Relaxed point defects in InBiO2F2 (P21/c)

Each is one defect in a periodic cell, named by the atoms that it adds and removes. Nearby atoms may have rearranged, and its site needn't be the most stable one. Unless it was free, the lattice is the bulk crystal's, which may come from another functional.

One F vacancy (Bi16F31In16O32, charge +1), loosely relaxed in r2SCAN:
95
Lattice="-1.1026 0 10.9386 -10.3281 0 -5.8417 -0.5513 -10.9762 5.4693" pbc="T T T"
O -10.308 -4.091 -3.091
F -8.253 -1.121 -3.11
In -9.722 -5.627 -1.667
Bi -6.543 -2.776 -1.736
In -9.757 -0.177 -1.692
Bi -4.071 -0.051 -1.429
F -7.773 -4.803 -1.26
F -8.502 -7.115 -0.356
O -10.572 -4.114 -0.351
F -8.561 -1.607 -0.377
O -10.572 -9.599 -0.337
O -5.426 -1.367 -0.26
O -5.409 -4.096 -0.143
F -3.047 -0.708 0.84
Bi -6.814 -5.443 1.013
In -10.018 -8.053 1.105
In -10.028 -2.576 1.069
Bi -4.295 -2.705 1.33
F -8.109 -8.963 1.515
F -8.066 -3.417 1.506
F -8.862 -1.076 2.346
O -10.888 -9.587 2.39
F -8.798 -6.615 2.386
O -10.86 -4.1 2.396
O -5.729 -9.633 2.549
O -5.702 -6.86 2.477
O -5.722 -1.35 2.489
O -5.671 -4.136 2.609
F -2.607 -4.34 2.705
O -0.536 -1.395 2.689
F -3.298 -7.797 3.468
F -3.314 -2.003 3.625
Bi -7.097 -8.273 3.728
In -10.305 -5.67 3.823
Bi -7.072 -2.786 3.76
In -10.378 -0.165 3.772
In -1.378 -2.931 4.005
Bi -4.653 0 4.016
In -1.351 -8.304 4.142
Bi -4.583 -5.528 4.07
F -8.382 -10.251 4.221
F -8.356 -4.777 4.238
O -11.136 -9.645 5.13
F -9.097 -7.126 5.14
O -11.152 -4.14 5.12
F -9.101 -1.616 5.074
O -5.981 -6.87 5.225
O -5.963 -1.374 5.247
O -5.973 -9.599 5.293
O -5.908 -4.114 5.319
F -2.847 -9.38 5.426
F -2.868 -3.905 5.44
O -0.854 -1.373 5.414
O -0.759 -6.795 5.489
F -3.514 -6.281 6.277
Bi -7.396 -10.95 6.451
In -10.666 -8.072 6.55
Bi -7.348 -5.454 6.468
In -10.581 -2.567 6.513
In -1.658 -10.804 6.76
Bi -4.87 -8.203 6.803
In -1.634 -5.3 6.78
Bi -4.861 -2.673 6.837
F -3.745 -0.337 6.912
F -8.635 -3.448 6.954
F -8.835 -9.069 7.059
F -9.363 -6.636 7.831
O -6.288 -9.619 8.019
O -6.258 -6.839 7.958
O -6.209 -4.095 8.037
O -6.299 -1.367 7.971
O -1.13 -1.417 8.146
F -3.174 -9.852 8.177
O -1.086 -6.878 8.204
F -3.161 -4.378 8.169
F -3.882 -7.534 9.081
F -3.927 -2.102 9.128
Bi -7.704 -8.248 9.194
In -1.934 -8.41 9.497
Bi -5.134 -5.515 9.545
In -1.943 -2.933 9.498
F -9.027 -10.208 9.685
O -6.598 -9.583 10.728
O -6.564 -6.865 10.695
F -3.413 -9.404 10.918
O -1.396 -6.852 10.932
F -3.435 -3.903 10.933
O -1.391 -1.346 10.889
F -4.153 -6.224 11.822
Bi -7.958 -10.946 11.93
In -2.213 -10.867 12.146
Bi -5.474 -8.199 12.206
In -2.21 -5.312 12.239
O -1.462 -9.6 13.685
O -1.635 -6.85 13.689

One O vacancy (Bi16F32In16O31, charge +2), loosely relaxed in r2SCAN:
95
Lattice="-1.1026 0 10.9386 -10.3281 0 -5.8417 -0.5513 -10.9762 5.4693" pbc="T T T"
O -10.409 -4.29 -3.066
F -8.268 -1.117 -3.104
Bi -6.549 -2.785 -1.71
In -9.771 -0.22 -1.684
In -9.659 -5.56 -1.496
F -7.643 -4.958 -1.429
Bi -4.064 -0.05 -1.393
F -8.562 -1.621 -0.375
O -10.6 -9.653 -0.312
F -8.52 -7.07 -0.267
O -10.577 -4.108 -0.309
O -5.473 -1.384 -0.222
O -5.422 -4.103 -0.14
F -3.035 -0.714 0.86
In -10.018 -8.072 1.099
Bi -6.773 -5.473 1.057
In -10.033 -2.53 1.086
Bi -4.329 -2.701 1.351
F -8.118 -8.966 1.537
F -8.109 -3.466 1.475
O -10.905 -9.605 2.386
F -8.821 -6.578 2.366
O -10.897 -4.067 2.388
F -8.818 -1.096 2.376
O -5.651 -6.862 2.54
O -5.735 -1.358 2.512
O -5.698 -9.629 2.589
F -2.655 -4.322 2.642
O -5.688 -4.138 2.619
O -0.53 -1.489 2.711
F -2.778 -7.219 3.253
F -3.335 -2.037 3.627
Bi -7.089 -8.277 3.764
In -10.311 -5.637 3.8
Bi -7.12 -2.776 3.754
In -10.307 -0.16 3.816
In -1.418 -2.945 4.044
In -1.417 -8.526 4.145
Bi -4.587 -5.512 4.096
Bi -4.615 -0.046 4.082
F -8.45 -10.21 4.277
F -8.414 -4.752 4.288
F -9.127 -7.136 5.004
O -11.193 -9.689 5.079
O -11.178 -4.117 5.099
F -9.093 -1.623 5.101
O -6.022 -1.396 5.245
O -5.984 -9.595 5.33
O -5.992 -6.868 5.271
O -0.767 -6.839 5.322
O -5.992 -4.135 5.331
F -2.87 -3.94 5.427
F -2.93 -9.302 5.482
O -0.86 -1.373 5.451
F -3.493 -6.315 6.283
In -10.473 -8.216 6.364
F -3.644 -0.667 6.361
Bi -7.374 -10.948 6.488
Bi -7.363 -5.447 6.496
In -10.586 -2.589 6.522
In -1.672 -10.848 6.8
Bi -4.901 -8.21 6.847
In -1.663 -5.315 6.776
Bi -4.879 -2.701 6.81
F -8.545 -8.828 6.934
F -8.72 -3.492 6.996
O -11.489 -9.407 7.831
F -10.057 -6.759 7.843
O -6.28 -6.835 8.003
O -6.258 -4.111 8.032
O -6.293 -1.378 7.985
O -6.281 -9.62 8.09
F -3.169 -9.884 8.221
O -1.088 -6.877 8.202
F -3.169 -4.378 8.163
O -1.079 -1.308 8.187
F -3.846 -1.998 8.988
F -3.849 -7.499 9.068
Bi -7.639 -8.265 9.269
In -1.966 -8.418 9.493
Bi -5.156 -5.511 9.533
In -1.942 -2.87 9.463
F -8.969 -10.222 9.7
O -6.512 -6.887 10.74
O -6.548 -9.58 10.795
F -3.461 -3.794 10.868
O -1.375 -1.352 10.917
F -3.437 -9.322 10.965
O -1.407 -6.869 11.087
F -4.109 -6.187 11.716
Bi -7.943 -10.95 11.967
In -2.284 -5.194 12.12
In -2.261 -10.799 12.23
Bi -5.4 -8.213 12.252
F -3.727 -9.878 13.753

One Bi vacancy (Bi15F32In16O32, charge -3), loosely relaxed in r2SCAN:
95
Lattice="-1.1026 0 10.9386 -10.3281 0 -5.8417 -0.5513 -10.9762 5.4693" pbc="T T T"
O -10.336 -4.087 -3.09
F -8.332 -1.239 -3.056
Bi -6.563 -2.692 -1.806
In -9.764 -5.654 -1.676
In -9.76 -0.195 -1.696
Bi -4.093 -0.035 -1.46
F -7.868 -4.755 -1.241
O -10.585 -9.621 -0.352
F -8.552 -7.103 -0.394
O -10.611 -4.137 -0.352
F -8.581 -1.632 -0.377
O -5.433 -4.062 -0.157
O -5.504 -1.368 -0.206
F -3.056 -0.69 0.898
Bi -6.821 -5.411 1.009
In -9.988 -8.078 1.073
In -10.046 -2.573 1.06
Bi -4.375 -2.674 1.342
F -8.089 -8.874 1.54
F -8.135 -3.449 1.485
F -8.84 -6.521 2.328
F -8.845 -1.132 2.311
O -10.872 -9.594 2.382
O -10.878 -4.097 2.381
O -5.742 -6.786 2.488
O -5.769 -1.34 2.49
O -5.715 -4.087 2.601
O -5.525 -9.468 2.711
F -2.602 -4.401 2.749
O -0.591 -1.39 2.7
Bi -7.085 -8.347 3.631
F -3.26 -7.454 3.63
F -3.301 -2.057 3.574
In -10.316 -5.659 3.8
Bi -7.099 -2.713 3.832
In -10.271 -0.176 3.824
In -1.373 -8.4 4.042
In -1.402 -2.924 4.022
Bi -4.645 -5.53 4.074
Bi -4.641 -0.027 4.142
F -8.405 -10.279 4.218
F -8.416 -4.767 4.253
F -9.179 -1.746 4.976
O -11.124 -9.633 5.116
F -9.141 -7.119 5.059
O -11.164 -4.142 5.121
O -5.989 -6.914 5.236
O -5.845 -1.521 5.166
O -6.021 -9.627 5.338
O -6.029 -4.159 5.341
O -0.841 -1.355 5.439
F -2.851 -9.325 5.485
O -0.8 -6.841 5.458
F -2.864 -3.884 5.473
F -3.575 -6.231 6.343
F -3.571 -0.701 6.377
Bi -7.409 -10.939 6.497
In -10.589 -8.05 6.53
Bi -7.383 -5.506 6.493
In -10.58 -2.556 6.526
In -1.675 -10.793 6.759
Bi -4.921 -8.238 6.795
In -1.666 -5.331 6.771
Bi -4.929 -2.657 6.802
F -8.661 -8.894 6.935
F -8.691 -3.529 6.928
F -9.418 -6.567 7.799
O -11.407 -9.575 7.859
O -6.291 -9.647 8.025
O -6.263 -6.888 7.988
O -6.326 -4.186 8.043
O -6.219 -1.436 8.07
F -3.13 -9.828 8.209
O -1.082 -6.895 8.183
O -1.08 -1.385 8.188
F -3.122 -4.42 8.25
F -3.847 -7.505 9.09
F -3.78 -2.011 9.057
Bi -7.651 -8.37 9.323
F -8.903 -10.295 9.537
In -1.929 -8.41 9.499
Bi -5.204 -5.521 9.537
In -1.921 -2.914 9.507
O -6.359 -9.466 10.68
O -6.59 -6.805 10.729
O -1.391 -6.84 10.916
O -1.391 -1.335 10.921
F -3.37 -9.354 10.972
F -3.421 -3.815 10.966
F -4.132 -6.164 11.766
In -2.229 -5.305 12.232
In -2.185 -10.8 12.251
Bi -5.447 -8.235 12.268
O -1.661 -6.875 13.647
F -3.666 -9.843 13.69

One In vacancy (Bi16F32In15O32, charge -3), loosely relaxed in r2SCAN:
95
Lattice="-1.1026 0 10.9386 -10.3281 0 -5.8417 -0.5513 -10.9762 5.4693" pbc="T T T"
O -10.303 -4.097 -3.09
F -8.318 -1.16 -3.058
In -9.771 -5.703 -1.688
Bi -6.559 -2.768 -1.71
In -9.858 -0.172 -1.586
Bi -3.993 -0.024 -1.438
F -7.822 -4.798 -1.252
O -10.644 -9.686 -0.313
F -8.534 -7.122 -0.338
O -10.58 -4.234 -0.346
F -8.418 -1.614 -0.281
O -5.434 -1.395 -0.25
O -5.448 -4.102 -0.135
F -3.086 -0.703 0.863
Bi -6.823 -5.496 1.019
In -10.06 -8.126 1.056
In -10.087 -2.555 1.054
Bi -4.345 -2.698 1.354
F -8.108 -8.965 1.506
F -8.164 -3.516 1.507
O -10.904 -9.639 2.361
F -8.789 -6.657 2.384
O -10.864 -4.207 2.367
F -8.676 -1.091 2.384
O -5.729 -6.862 2.527
O -5.747 -1.397 2.473
O -5.714 -9.634 2.607
O -5.724 -4.136 2.575
F -2.602 -4.359 2.718
O -0.606 -1.407 2.674
F -3.281 -7.393 3.628
Bi -7.14 -2.75 3.718
F -3.362 -2.066 3.656
In -10.37 -0.16 3.7
Bi -7.104 -8.288 3.772
In -10.315 -5.698 3.798
In -1.35 -8.436 3.992
In -1.359 -2.947 4.033
Bi -4.615 -5.508 4.087
F -8.352 -10.307 4.196
F -8.376 -4.789 4.225
O -11.063 -9.492 5.011
F -9.101 -7.065 5.125
O -11.118 -4.137 5.123
F -9.119 -1.608 5.112
O -6.007 -6.869 5.249
O -6.078 -1.39 5.207
O -5.936 -9.599 5.31
O -5.995 -4.087 5.33
O -0.816 -6.904 5.431
O -0.726 -1.5 5.364
F -2.921 -9.331 5.494
F -2.868 -3.912 5.462
F -3.577 -6.232 6.283
F -4.013 -0.505 6.441
Bi -7.373 -10.962 6.476
In -10.64 -8.132 6.521
Bi -7.378 -5.436 6.484
In -10.622 -2.548 6.531
In -1.68 -10.829 6.761
Bi -4.86 -8.218 6.826
In -1.638 -5.374 6.758
Bi -4.854 -2.631 6.798
F -8.537 -8.888 6.892
F -8.662 -3.45 6.95
F -9.372 -6.624 7.843
O -6.279 -6.844 7.981
O -6.295 -1.38 7.969
O -6.222 -9.615 8.107
O -11.162 -9.368 8.088
O -6.249 -4.122 8.064
F -3.206 -9.843 8.176
O -1.062 -6.94 8.164
F -3.159 -4.395 8.177
O -0.96 -1.546 8.279
F -3.741 -7.333 8.86
F -3.881 -2.073 9.053
Bi -7.669 -8.29 9.201
In -1.943 -8.425 9.512
Bi -5.159 -5.523 9.542
In -1.891 -2.948 9.483
Bi -5.076 -10.961 9.703
F -8.922 -10.282 9.767
F -3.741 -9.125 10.67
O -6.546 -6.891 10.699
O -6.553 -9.597 10.832
O -1.405 -6.804 10.895
F -3.414 -3.892 10.914
O -1.421 -1.371 10.923
F -4.16 -6.212 11.804
Bi -7.965 -10.958 11.942
In -2.202 -5.305 12.22
Bi -5.354 -8.267 12.318
O -1.687 -6.831 13.619
F -3.823 -9.692 13.787

One In vacancy (Bi16F32In15O32, charge -2, atomic moments summing to 0.9 μB), loosely relaxed in r2SCAN:
95
Lattice="-1.1026 0 10.9386 -10.3281 0 -5.8417 -0.5513 -10.9762 5.4693" pbc="T T T"
O -10.315 -4.102 -3.087
F -8.318 -1.156 -3.07
In -9.762 -5.694 -1.681
Bi -6.55 -2.775 -1.706
In -9.822 -0.201 -1.602
Bi -4.001 -0.026 -1.443
F -7.823 -4.798 -1.255
O -10.609 -9.669 -0.327
F -8.534 -7.124 -0.349
O -10.585 -4.214 -0.346
F -8.448 -1.616 -0.3
O -5.433 -1.393 -0.245
O -5.441 -4.1 -0.137
F -3.063 -0.703 0.861
Bi -6.812 -5.492 1.019
In -10.038 -8.094 1.061
In -10.071 -2.562 1.059
Bi -4.344 -2.695 1.351
F -8.111 -8.962 1.505
F -8.157 -3.513 1.499
O -10.879 -9.632 2.381
F -8.792 -6.642 2.376
O -10.864 -4.196 2.369
F -8.707 -1.101 2.376
O -5.723 -6.859 2.525
O -5.743 -1.391 2.478
O -5.716 -9.637 2.598
O -5.72 -4.133 2.572
F -2.602 -4.369 2.72
O -0.595 -1.406 2.684
F -3.29 -7.389 3.631
Bi -7.132 -2.756 3.718
F -3.35 -2.062 3.658
In -10.352 -0.196 3.722
Bi -7.093 -8.28 3.766
In -10.309 -5.697 3.8
In -1.39 -8.422 4.002
In -1.379 -2.957 4.034
Bi -4.616 -5.502 4.086
F -8.377 -10.291 4.204
F -8.384 -4.79 4.235
O -11.077 -9.524 5.024
F -9.105 -7.09 5.115
O -11.132 -4.146 5.121
F -9.125 -1.618 5.106
O -6.074 -1.388 5.205
O -5.942 -9.596 5.306
O -6.007 -6.864 5.25
O -5.996 -4.082 5.327
O -0.812 -6.894 5.433
O -0.74 -1.482 5.372
F -2.883 -9.323 5.513
F -2.865 -3.907 5.466
F -3.572 -6.23 6.281
F -4.024 -0.488 6.446
Bi -7.357 -10.958 6.483
In -10.622 -8.104 6.529
Bi -7.371 -5.428 6.486
In -10.612 -2.568 6.531
In -1.676 -10.821 6.763
Bi -4.864 -8.207 6.816
In -1.647 -5.368 6.761
Bi -4.857 -2.625 6.793
F -8.592 -8.915 6.918
F -8.667 -3.453 6.957
F -9.38 -6.628 7.84
O -11.259 -9.449 8.021
O -6.274 -6.84 7.979
O -6.296 -1.377 7.97
O -6.222 -9.61 8.096
O -6.245 -4.118 8.061
F -3.172 -9.84 8.18
O -1.062 -6.938 8.169
F -3.153 -4.397 8.181
O -0.982 -1.544 8.271
F -3.745 -7.33 8.856
F -3.881 -2.073 9.057
Bi -7.646 -8.278 9.211
In -1.967 -8.412 9.508
Bi -5.154 -5.515 9.54
In -1.914 -2.961 9.484
Bi -5.079 -10.964 9.701
F -8.949 -10.27 9.75
F -3.718 -9.127 10.674
O -6.533 -6.889 10.7
O -6.552 -9.595 10.822
O -1.394 -6.827 10.903
F -3.414 -3.892 10.92
O -1.413 -1.366 10.925
F -4.141 -6.225 11.799
Bi -7.956 -10.955 11.943
In -2.209 -5.316 12.225
Bi -5.354 -8.265 12.317
O -1.672 -6.856 13.629
F -3.833 -9.69 13.803

One interstitial F atom (Bi16F33In16O32, charge +1), loosely relaxed in r2SCAN:
97
Lattice="-1.1026 0 10.9386 -10.3281 0 -5.8417 -0.5513 -10.9762 5.4693" pbc="T T T"
F -8.217 -1.044 -3.106
O -10.295 -4.085 -3.041
Bi -6.526 -2.757 -1.774
In -9.732 -5.65 -1.615
In -9.76 -0.148 -1.643
Bi -3.983 -0.063 -1.425
F -7.811 -4.767 -1.206
F -8.479 -7.112 -0.38
F -8.411 -1.584 -0.39
O -10.553 -9.58 -0.319
O -5.385 -4.155 -0.269
O -10.608 -4.135 -0.314
O -5.474 -1.385 -0.264
Bi -6.739 -5.428 0.94
In -9.979 -8.045 1.104
In -9.986 -2.611 1.1
F -3.162 -0.624 1.082
Bi -4.253 -2.691 1.179
F -8.057 -3.517 1.435
F -8.058 -8.958 1.492
F -8.772 -1.126 2.345
O -10.825 -9.561 2.419
O -5.613 -9.588 2.428
O -5.479 -6.905 2.449
F -8.782 -6.6 2.366
O -10.839 -4.132 2.429
O -5.707 -1.4 2.405
O -5.687 -4.142 2.509
F -2.573 -4.53 2.723
O -0.524 -1.374 2.739
F -3.297 -2.168 3.364
Bi -7.069 -8.222 3.716
Bi -7.067 -2.756 3.664
In -10.286 -5.663 3.84
In -10.351 -0.138 3.797
Bi -4.536 -0.083 3.847
In -1.431 -8.32 4.144
Bi -4.526 -5.409 4.058
In -1.353 -2.907 4.055
F -8.353 -4.766 4.234
F -8.473 -10.095 4.279
F -3.311 -7.288 4.64
O -11.398 -9.643 5.127
F -9.059 -7.189 5.085
F -9.082 -1.559 5.101
O -6.024 -9.494 5.235
O -6.004 -6.769 5.187
O -11.139 -4.113 5.164
O -5.958 -1.31 5.153
F -2.81 -9.642 5.32
O -5.933 -3.996 5.282
F -2.896 -3.936 5.407
O -0.758 -6.807 5.544
O -0.657 -1.393 5.479
F -3.234 -1.014 5.549
Bi -7.385 -10.941 6.406
Bi -7.363 -5.39 6.422
In -10.723 -8.122 6.579
In -10.576 -2.549 6.565
Bi -4.858 -8.107 6.675
Bi -4.842 -2.598 6.723
In -1.623 -10.793 6.803
F -3.771 -5.969 6.828
In -1.657 -5.299 6.818
F -8.636 -3.401 6.947
F -8.887 -9.07 7.079
F -9.345 -6.628 7.824
F -3.579 -0.392 7.836
O -6.284 -9.582 7.938
O -6.282 -6.837 7.896
O -6.283 -1.337 7.935
O -6.183 -4.094 7.964
O -1.096 -6.859 8.23
F -3.134 -4.017 8.197
O -1.04 -1.456 8.217
F -3.082 -9.805 8.253
Bi -7.659 -8.246 9.079
F -3.892 -7.585 9.141
Bi -5.061 -5.485 9.348
In -1.93 -8.36 9.487
In -1.907 -2.899 9.564
F -8.943 -10.215 9.659
F -4.037 -2.156 9.742
O -6.471 -9.563 10.717
O -6.415 -6.912 10.659
O -1.351 -6.843 10.966
F -3.451 -4.306 10.954
O -1.382 -1.333 10.953
F -3.837 -9.283 11.203
Bi -7.934 -10.959 11.873
F -4.11 -6.687 12.015
Bi -5.554 -8.254 12.112
In -2.298 -10.956 12.226
In -2.159 -5.359 12.3
F -4.182 -8.807 13.644
O -1.415 -9.638 13.708
O -1.63 -6.878 13.743

One interstitial F atom (Bi16F33In16O32, charge -1), relaxed in r2SCAN:
97
Lattice="-1.1026 0 10.9386 -10.3281 0 -5.8417 -0.5513 -10.9762 5.4693" pbc="T T T"
O -10.272 -4.061 -3.106
F -8.304 -1.474 -2.697
In -9.761 -5.629 -1.675
Bi -6.548 -2.746 -1.692
In -9.755 -0.175 -1.674
F -7.812 -4.778 -1.252
Bi -4.041 -0.014 -1.348
O -10.683 -9.552 -0.381
F -8.561 -7.099 -0.383
O -10.572 -4.098 -0.352
F -8.462 -1.602 -0.214
O -5.449 -1.38 -0.202
O -5.398 -4.118 -0.101
F -3.114 -0.646 0.93
Bi -6.812 -5.451 1.038
In -10.052 -8.05 1.052
In -10.028 -2.538 1.101
Bi -4.317 -2.698 1.368
F -8.06 -8.889 1.461
F -8.129 -3.469 1.597
F -8.821 -0.963 2.235
O -10.863 -9.566 2.392
F -8.842 -6.612 2.355
O -10.894 -4.096 2.372
O -5.714 -6.829 2.519
O -5.735 -1.347 2.52
O -5.673 -9.578 2.629
O -5.695 -4.125 2.599
F -2.572 -4.346 2.735
O -0.563 -1.357 2.689
F -3.317 -7.489 3.594
F -3.31 -2.024 3.621
Bi -7.093 -8.246 3.774
In -10.319 -5.644 3.796
Bi -7.146 -2.79 3.784
In -10.328 -0.191 3.869
In -1.393 -8.373 4.017
In -1.337 -2.889 4.015
Bi -4.592 -5.494 4.1
Bi -4.615 -0.034 4.093
F -8.36 -10.266 4.171
F -8.319 -4.839 4.191
F -9.444 -2.208 4.37
O -11.129 -9.618 5.125
F -9.098 -7.102 5.107
O -11.19 -4.15 5.12
O -5.978 -9.563 5.331
O -6.004 -6.843 5.262
O -5.964 -4.104 5.337
O -6.018 -1.367 5.271
O -0.83 -6.792 5.434
O -0.786 -1.336 5.439
F -2.943 -9.324 5.465
F -2.861 -3.86 5.456
F -9.706 -0.448 6.092
F -3.59 -6.199 6.334
F -3.573 -0.702 6.339
Bi -7.412 -10.954 6.51
In -10.589 -8.051 6.543
Bi -7.378 -5.42 6.495
In -10.573 -2.493 6.458
F -8.521 -3.258 6.702
In -1.662 -10.779 6.758
Bi -4.884 -8.194 6.833
In -1.655 -5.292 6.756
Bi -4.882 -2.684 6.84
F -8.641 -8.923 6.966
F -9.376 -6.603 7.836
O -11.41 -9.57 7.872
O -6.302 -6.846 7.994
O -6.271 -1.355 8.024
O -6.254 -9.603 8.088
O -6.245 -4.13 8.056
F -3.149 -9.819 8.215
O -1.112 -6.869 8.173
F -3.172 -4.356 8.188
O -1.105 -1.377 8.17
F -3.869 -7.502 9.091
F -3.891 -2.032 9.058
Bi -7.66 -8.266 9.235
In -1.922 -8.396 9.504
In -1.935 -2.909 9.487
Bi -5.149 -5.507 9.567
F -8.838 -10.385 9.678
O -6.553 -6.87 10.723
O -6.525 -9.57 10.811
O -1.37 -6.843 10.915
F -3.468 -3.875 10.917
O -1.55 -1.345 10.879
F -3.413 -9.34 10.952
F -4.134 -6.194 11.816
Bi -7.945 -10.904 11.988
In -2.196 -5.291 12.233
In -2.179 -10.791 12.25
Bi -5.411 -8.191 12.295
O -1.653 -6.853 13.644
F -3.707 -9.831 13.668

One interstitial O atom (Bi16F32In16O33, charge -2), loosely relaxed in r2SCAN:
97
Lattice="-1.1026 0 10.9386 -10.3281 0 -5.8417 -0.5513 -10.9762 5.4693" pbc="T T T"
O -10.288 -4.066 -3.093
F -8.091 -1.007 -2.888
In -9.755 -5.635 -1.657
Bi -6.584 -2.743 -1.643
In -9.745 -0.156 -1.605
Bi -4.07 -0.004 -1.357
F -7.807 -4.796 -1.2
F -8.571 -1.699 -0.471
F -8.559 -7.118 -0.356
O -10.551 -9.639 -0.323
O -10.579 -4.117 -0.34
O -5.469 -1.354 -0.173
O -5.416 -4.073 -0.071
F -3.04 -0.679 0.928
In -10.046 -8.06 1.088
Bi -6.826 -5.392 1.077
In -10.067 -2.539 1.144
F -8.011 -3.299 1.433
Bi -4.372 -2.654 1.42
F -8.123 -8.917 1.547
F -9.096 -0.57 1.79
O -11.017 -4.174 2.335
O -10.86 -9.589 2.425
F -8.863 -6.561 2.364
O -5.724 -6.792 2.549
O -5.724 -4.097 2.649
O -5.771 -1.323 2.585
O -5.622 -9.508 2.723
O -0.425 -1.377 2.716
F -2.582 -4.339 2.769
F -9.516 -2.453 3.311
F -3.277 -7.456 3.648
F -3.251 -1.974 3.606
Bi -7.069 -8.241 3.798
In -10.35 -5.644 3.792
In -10.244 -0.285 3.816
Bi -7.235 -2.727 3.879
In -1.325 -2.888 4.035
In -1.353 -8.413 4.053
Bi -4.614 -5.475 4.107
F -8.365 -4.796 4.252
F -8.438 -10.154 4.406
F -9.138 -7.078 5.107
O -11.153 -4.13 5.119
O -11.172 -9.597 5.153
O -5.982 -6.859 5.286
O -6.01 -1.354 5.31
O -5.962 -9.564 5.372
O -6 -4.093 5.402
O -9.014 -1.36 5.423
F -2.848 -9.344 5.49
O -0.821 -6.835 5.455
F -2.876 -3.849 5.472
O -0.838 -1.33 5.454
F -3.598 -6.199 6.338
F -3.626 -0.672 6.378
Bi -7.575 -0.096 6.446
In -10.504 -2.52 6.471
Bi -7.413 -10.886 6.559
In -10.589 -8.051 6.564
Bi -7.363 -5.46 6.555
In -1.689 -5.327 6.743
In -1.616 -10.81 6.78
Bi -4.856 -8.196 6.858
Bi -4.901 -2.685 6.888
F -8.591 -8.834 6.96
F -8.656 -3.503 7.087
O -11.432 -9.564 7.906
F -9.379 -6.568 7.85
O -6.237 -6.83 8.023
O -6.331 -1.359 8.022
O -6.231 -9.574 8.089
O -6.256 -4.129 8.121
F -3.136 -9.836 8.226
O -1.133 -6.915 8.181
F -3.261 -4.376 8.209
O -1.259 -1.37 8.165
F -3.872 -7.5 9.116
F -3.948 -2.067 9.124
Bi -7.626 -8.244 9.285
F -8.778 -10.312 9.492
In -1.939 -8.404 9.526
In -1.953 -2.916 9.49
Bi -5.183 -10.974 9.627
Bi -5.147 -5.48 9.623
O -6.498 -9.514 10.786
O -6.574 -6.81 10.775
O -1.395 -6.826 10.93
O -1.442 -1.364 10.902
F -3.44 -9.344 10.964
F -3.435 -3.861 10.965
F -4.128 -6.179 11.854
In -2.207 -10.783 12.271
Bi -5.442 -8.199 12.334
In -2.193 -5.285 12.256
F -3.727 -9.802 13.688
O -1.64 -6.855 13.668

One interstitial O atom (Bi16F32In16O33, charge -1, atomic moments summing to 0.9 μB), loosely relaxed in r2SCAN:
97
Lattice="-1.1026 0 10.9386 -10.3281 0 -5.8417 -0.5513 -10.9762 5.4693" pbc="T T T"
O -10.292 -4.063 -3.067
F -8.102 -1.008 -2.88
Bi -6.594 -2.744 -1.656
In -9.765 -5.632 -1.641
In -9.749 -0.153 -1.6
Bi -4.064 -0.012 -1.349
F -7.815 -4.783 -1.19
F -8.55 -1.716 -0.451
O -10.574 -9.622 -0.334
F -8.55 -7.113 -0.335
O -10.586 -4.112 -0.318
O -5.456 -1.364 -0.194
O -5.429 -4.089 -0.076
F -3.03 -0.693 0.891
In -10.047 -8.063 1.085
Bi -6.831 -5.413 1.07
In -10.067 -2.527 1.165
Bi -4.35 -2.672 1.396
F -8.128 -9.024 1.488
F -8.047 -3.317 1.516
F -9.075 -0.6 1.803
O -10.865 -9.578 2.422
F -8.832 -6.643 2.382
O -10.977 -4.149 2.362
O -5.729 -6.829 2.544
O -5.722 -9.6 2.642
O -5.714 -4.115 2.639
O -5.747 -1.334 2.568
O -0.446 -1.366 2.728
F -2.586 -4.322 2.763
F -9.524 -2.377 3.48
F -3.312 -7.489 3.624
F -3.258 -1.956 3.604
Bi -7.105 -8.244 3.8
In -10.335 -5.64 3.804
Bi -7.167 -2.767 3.837
In -10.274 -0.218 3.79
In -1.373 -8.399 4.048
Bi -4.603 -5.494 4.107
In -1.329 -2.883 4.052
Bi -4.614 -0.021 4.135
F -8.335 -4.811 4.211
F -8.45 -10.156 4.428
O -11.186 -9.588 5.148
F -9.122 -7.077 5.115
O -11.138 -4.122 5.144
O -5.961 -9.553 5.349
O -6 -6.858 5.272
O -5.994 -1.359 5.304
O -5.972 -4.1 5.394
F -2.867 -9.346 5.481
O -0.828 -6.83 5.458
F -2.888 -3.842 5.47
O -8.981 -1.263 5.474
O -0.826 -1.327 5.464
F -3.599 -6.191 6.336
F -3.615 -0.685 6.353
Bi -7.413 -10.889 6.55
Bi -7.363 -5.453 6.544
In -10.526 -2.515 6.519
Bi -7.424 -0.034 6.49
In -10.601 -8.041 6.559
In -1.621 -10.798 6.784
In -1.678 -5.315 6.761
Bi -4.859 -8.189 6.853
Bi -4.866 -2.709 6.883
F -8.598 -8.843 6.959
F -8.653 -3.468 7.045
O -11.451 -9.546 7.888
F -9.374 -6.585 7.873
O -6.252 -6.82 8.01
O -6.319 -1.345 7.994
O -6.238 -9.566 8.1
O -6.247 -4.119 8.112
F -3.149 -9.841 8.215
O -1.116 -6.893 8.188
F -3.236 -4.356 8.204
O -1.254 -1.36 8.172
F -3.868 -7.49 9.091
F -3.941 -2.055 9.138
Bi -7.672 -8.244 9.251
F -8.816 -10.288 9.449
In -1.94 -8.391 9.52
In -1.929 -2.902 9.514
Bi -5.147 -5.489 9.608
O -6.587 -9.576 10.824
O -6.567 -6.842 10.763
F -3.465 -9.33 10.946
O -1.391 -6.815 10.931
O -1.393 -1.349 10.923
F -3.428 -3.87 10.96
F -4.14 -6.201 11.87
In -2.22 -10.777 12.26
Bi -5.455 -8.194 12.32
In -2.193 -5.28 12.263
F -3.742 -9.809 13.675
O -1.646 -6.843 13.672
